Relaxed crystal structures

KAg2PS4 (I-42m), relaxed in r2SCAN:
{"group": "I-42m", "cell": {"a": 6.632, "c": 8.247}, "sites": [["K", "2a", 0, 0, 0], ["Ag", "4d", 0, 0.5, 0.25], ["P", "2b", 0, 0, 0.5], ["S", "8i", 0.1813, 0.1813, 0.3601]]}

NaLi2PS4 (I-42m), relaxed in r2SCAN:
{"group": "I-42m", "cell": {"a": 6.263, "c": 8.149}, "sites": [["Na", "2a", 0, 0, 0], ["Li", "4d", 0, 0.5, 0.25], ["P", "2b", 0, 0, 0.5], ["S", "8i", 0.1914, 0.1914, 0.3584]]}

Li3PS4 (I-42m), relaxed in r2SCAN:
{"group": "I-42m", "cell": {"a": 5.566, "c": 10.09}, "sites": [["Li", "2a", 0, 0, 0], ["Li", "4d", 0, 0.5, 0.25], ["P", "2b", 0, 0, 0.5], ["S", "8i", 0.2129, 0.2129, 0.3827]]}

Rb2AgPS4 (P-1), relaxed in r2SCAN:
{"group": "P-1", "cell": {"a": 6.678, "b": 6.928, "c": 11.025, "alpha": 95.5, "beta": 106.8, "gamma": 111.42}, "sites": [["Rb", "2i", 0.0618, 0.0253, 0.3146], ["Rb", "2i", 0.351, 0.7284, 0.1016], ["Ag", "2i", 0.2816, 0.5922, 0.4135], ["P", "2i", 0.3646, 0.6419, 0.7316], ["S", "2i", 0.0723, 0.5583, 0.7814], ["S", "2i", 0.3463, 0.3704, 0.6242], ["S", "2i", 0.3535, 0.232, 0.1041], ["S", "2i", 0.3739, 0.8636, 0.6196]]}

Cs2AuPS4 (Pbcm), relaxed in r2SCAN:
{"group": "Pbcm", "cell": {"a": 7.014, "b": 20.308, "c": 7.141}, "sites": [["Cs", "4d", 0.0935, 0.165, 0.25], ["Cs", "4d", 0.2941, 0.4853, 0.25], ["Au", "4c", 0.6189, 0.25, 0], ["P", "4d", 0.2211, 0.8864, 0.25], ["S", "4d", 0.0317, 0.3397, 0.25], ["S", "4d", 0.2048, 0.9857, 0.25], ["S", "8e", 0.3795, 0.6369, 0.5097]]}

LiAg2PS4 (I-42m), relaxed in r2SCAN:
{"group": "I-42m", "cell": {"a": 5.609, "c": 10.823}, "sites": [["Li", "2a", 0, 0, 0], ["Ag", "4d", 0, 0.5, 0.25], ["P", "2b", 0, 0, 0.5], ["S", "8i", 0.2146, 0.2146, 0.393]]}
